Relaxed crystal structures

LiCdGa3Sb4 (I222), relaxed in r2SCAN+rVV10:
{"group": "I222", "cell": {"a": 6.265, "b": 6.245, "c": 12.486}, "sites": [["Cd", "2a", 0, 0, 0], ["Li", "2b", 0.5, 0, 0], ["Ga", "2c", 0, 0, 0.5], ["Ga", "4j", 0, 0.5, 0.2553], ["Sb", "8k", 0.2536, 0.2659, 0.1295]]}

Li2CdZnSb2 (I-42d), relaxed in r2SCAN+rVV10:
{"group": "I-42d", "cell": {"a": 6.469, "c": 12.984}, "sites": [["Cd", "4a", 0, 0, 0], ["Zn", "4b", 0, 0, 0.5], ["Li", "8c", 0, 0, 0.2422], ["Sb", "8d", 0.2715, 0.25, 0.125]]}

Li3CdZn2Sb3 (Imm2), relaxed in r2SCAN+rVV10:
{"group": "Imm2", "cell": {"a": 4.547, "b": 13.627, "c": 6.414}, "sites": [["Cd", "2a", 0, 0, 0], ["Zn", "4d", 0, 0.3313, -0.0009], ["Li", "2a", 0, 0, 0.5103], ["Li", "4d", 0, 0.3386, 0.4931], ["Sb", "2b", 0, 0.5, 0.7704], ["Sb", "4d", 0, 0.1734, 0.7397]]}

CdGa4Sb4Te (Imm2), relaxed in r2SCAN:
{"group": "Imm2", "cell": {"a": 4.364, "b": 22.049, "c": 6.24}, "sites": [["Cd", "2a", 0, 0, 0], ["Te", "2b", 0, 0.5, 0.794], ["Ga", "4d", 0, 0.3937, 0.0138], ["Ga", "4d", 0, 0.2033, -0.0027], ["Sb", "4d", 0, 0.1052, 0.7535], ["Sb", "4d", 0, 0.3005, 0.7434]]}

CdGa4Sb4Te (Imm2), relaxed in r2SCAN+rVV10:
{"group": "Imm2", "cell": {"a": 4.342, "b": 21.939, "c": 6.21}, "sites": [["Cd", "2a", 0, 0, 0], ["Te", "2b", 0, 0.5, 0.7938], ["Ga", "4d", 0, 0.3938, 0.0136], ["Ga", "4d", 0, 0.2035, -0.0028], ["Sb", "4d", 0, 0.1052, 0.7537], ["Sb", "4d", 0, 0.3006, 0.7431]]}

CdGa4Sb4Te (Cm), relaxed in r2SCAN+rVV10:
{"group": "Cm", "cell": {"a": 14.531, "b": 4.341, "c": 10.754, "beta": 119.24}, "sites": [["Cd", "2a", 0.992, 0, 0.988], ["Ga", "2a", 0.1921, 0, 0.7925], ["Ga", "2a", 0.398, 0, 0.5877], ["Ga", "2a", 0.602, 0, 0.4102], ["Ga", "2a", 0.8036, 0, 0.1943], ["Te", "2a", 0.6097, 0, 0.1664], ["Sb", "2a", 0.7867, 0, 0.9405], ["Sb", "2a", -0.0058, 0, 0.7319], ["Sb", "2a", 0.2029, 0, 0.5518], ["Sb", "2a", 0.3996, 0, 0.3416]]}
